Relaxed point defects in Pt13B2 (P-1)

Each is one defect in a periodic cell, named by the atoms that it adds and removes. Nearby atoms may have rearranged, and its site needn't be the most stable one. Unless it was free, the lattice is the bulk crystal's, which may come from another functional.

One interstitial Cu atom (B10CuPt65), relaxed in r2SCAN with the lattice free:
76
Lattice="-0.6092 7.612 -6.4511 9.2039 5.3521 0.9514 -3.4157 -3.1784 -14.9531" pbc="T T T"
B -3.007 5.099 -19.637
Cu -0.498 5.479 -17.896
Pt 1.794 6.869 -17.796
Pt -3.017 4.524 -17.605
Pt 4.025 8.331 -17.357
Pt 1.643 4.191 -16.758
Pt -3.172 1.975 -16.679
B -0.199 1.789 -16.302
Pt 3.836 5.751 -16.312
Pt -3.284 -0.61 -15.916
Pt -1.154 3.608 -15.886
Pt 3.829 3.156 -15.589
B 4.037 7.701 -15.341
Pt -1.404 1 -14.829
Pt -1.115 -1.692 -14.681
Pt 0.561 5.332 -14.672
Pt 0.651 2.652 -14.033
Pt 2.683 6.837 -14.016
Pt -2.287 4.764 -13.623
Pt 2.795 4.275 -13.406
Pt 4.831 8.46 -13.408
Pt 0.524 0.045 -13.103
Pt 4.904 5.792 -12.749
Pt -0.47 6.394 -12.466
Pt -2.066 -0.586 -12.413
Pt 2.623 1.673 -12.393
B 1.431 3.402 -12.105
Pt 4.782 3.251 -11.859
Pt 1.636 7.964 -11.842
Pt -0.558 3.8 -11.719
Pt 6.685 7.51 -11.606
B 5.686 9.321 -11.219
Pt 1.614 5.367 -11.127
Pt 3.655 9.608 -11.082
Pt -0.652 1.222 -10.828
Pt 3.771 6.917 -10.653
Pt 1.455 2.788 -10.079
Pt 3.645 4.247 -9.631
Pt -1.084 -1.242 -9.493
Pt 5.945 5.707 -9.383
Pt 5.53 8.659 -9.197
Pt 1.302 0.239 -9.12
Pt 0.582 6.448 -8.871
B -0.71 0.692 -8.761
B 3.88 6.132 -8.742
Pt 3.449 1.812 -8.593
Pt 7.61 10.247 -8.493
Pt 2.781 7.986 -8.32
Pt 5.585 3.361 -7.965
Pt 0.401 3.956 -7.874
Pt 7.454 7.814 -7.489
B 7.758 12.132 -7.49
Pt 2.518 5.436 -7.29
Pt 5.026 6.741 -7.129
Pt 0.222 1.412 -6.858
Pt 4.429 9.763 -6.922
Pt -0.54 7.545 -6.576
Pt 2.447 2.969 -6.379
Pt 7.167 5.244 -6.29
Pt 6.437 11.335 -6.113
Pt 4.504 4.504 -5.646
Pt 6.384 8.873 -5.205
Pt 3.792 7.785 -5.124
B 1.133 2.176 -4.99
Pt 1.449 6.501 -5.019
Pt 8.494 10.356 -4.613
Pt 6.086 6.313 -4.149
Pt 1.284 4.069 -4.003
Pt 6.301 3.621 -3.792
B 5.159 8.179 -3.661
Pt 8.31 7.864 -3.611
Pt 3.395 5.633 -3.373
Pt 1.234 1.432 -3.066
Pt 8.254 5.268 -2.96
Pt 3.225 3.052 -2.302
Pt 5.248 4.682 -1.447
